Relaxed structures: F-43m ZnSe(110) on P212121 Ag2GeO3(001)

3 cells of ZnSe(110) on 2 of Ag2GeO3(001), with [1-1-2] along [010]; the film is strained by +0.2% and −4.8% in the plane and +1.7% along its normal. The learned potential PET-MAD placed the film on the substrate, for up to three pairs of terminations. DFT then relaxed up to 6 Å on each side of the interface, with the rest of the substrate held and the rest of the film rigid, and the same atoms of each slab alone.

The strained slab of F-43m ZnSe(110) alone (30 Se and 30 Zn atoms), relaxed in r2SCAN+rVV10:
60
Lattice="0 6.9306 0 -9.3033 0 0 0 0 32" pbc="T T F"
Se -1.032 1.563 6.688
Se -4.134 3.874 6.689
Se -7.233 6.185 6.688
Zn -3.276 1.787 7.354
Zn -6.377 4.098 7.353
Zn -0.173 6.407 7.353
Zn -6.597 0.252 8.805
Zn -0.394 2.562 8.805
Zn -3.495 4.872 8.805
Se -4.195 0.279 8.94
Se -7.296 2.59 8.939
Se -1.094 4.899 8.939
Se -1.084 1.459 10.905
Se -4.185 3.77 10.905
Se -7.286 6.079 10.905
Zn -3.485 1.443 10.96
Zn -6.586 3.753 10.96
Zn -0.384 6.063 10.96
Zn -6.591 0.27 12.956
Se -4.197 0.282 12.957
Se -7.298 2.592 12.957
Zn -0.389 2.58 12.956
Zn -3.49 4.89 12.956
Se -1.095 4.902 12.957
Zn -3.49 1.425 14.986
Se -1.095 1.437 14.986
Zn -6.591 3.735 14.986
Se -4.197 3.747 14.986
Zn -0.389 6.045 14.986
Se -7.298 6.058 14.986
Zn -6.591 0.27 17.016
Se -4.197 0.282 17.016
Se -7.298 2.592 17.016
Zn -0.389 2.58 17.016
Zn -3.49 4.89 17.016
Se -1.095 4.902 17.016
Zn -3.49 1.425 19.046
Se -1.095 1.437 19.046
Zn -6.591 3.735 19.046
Se -4.197 3.747 19.046
Zn -0.389 6.045 19.046
Se -7.298 6.058 19.046
Zn -6.588 0.285 21.042
Zn -0.385 2.595 21.042
Zn -3.486 4.905 21.042
Se -4.187 0.301 21.097
Se -7.288 2.611 21.097
Se -1.085 4.922 21.097
Se -1.096 1.431 23.063
Se -4.197 3.741 23.063
Se -7.298 6.051 23.063
Zn -3.498 1.403 23.196
Zn -6.599 3.714 23.196
Zn -0.396 6.024 23.196
Zn -6.38 0.628 24.648
Zn -0.177 2.938 24.648
Zn -3.279 5.249 24.648
Se -4.135 0.406 25.312
Se -7.237 2.716 25.312
Se -1.034 5.026 25.312
